Relaxed crystal structures

CoGe (P213), relaxed in PBEsol:
{"group": "P2_13", "cell": {"a": 4.567}, "sites": [["Co", "4a", 0.1384, 0.1384, 0.1384], ["Ge", "4a", 0.8402, 0.8402, 0.8402]]}
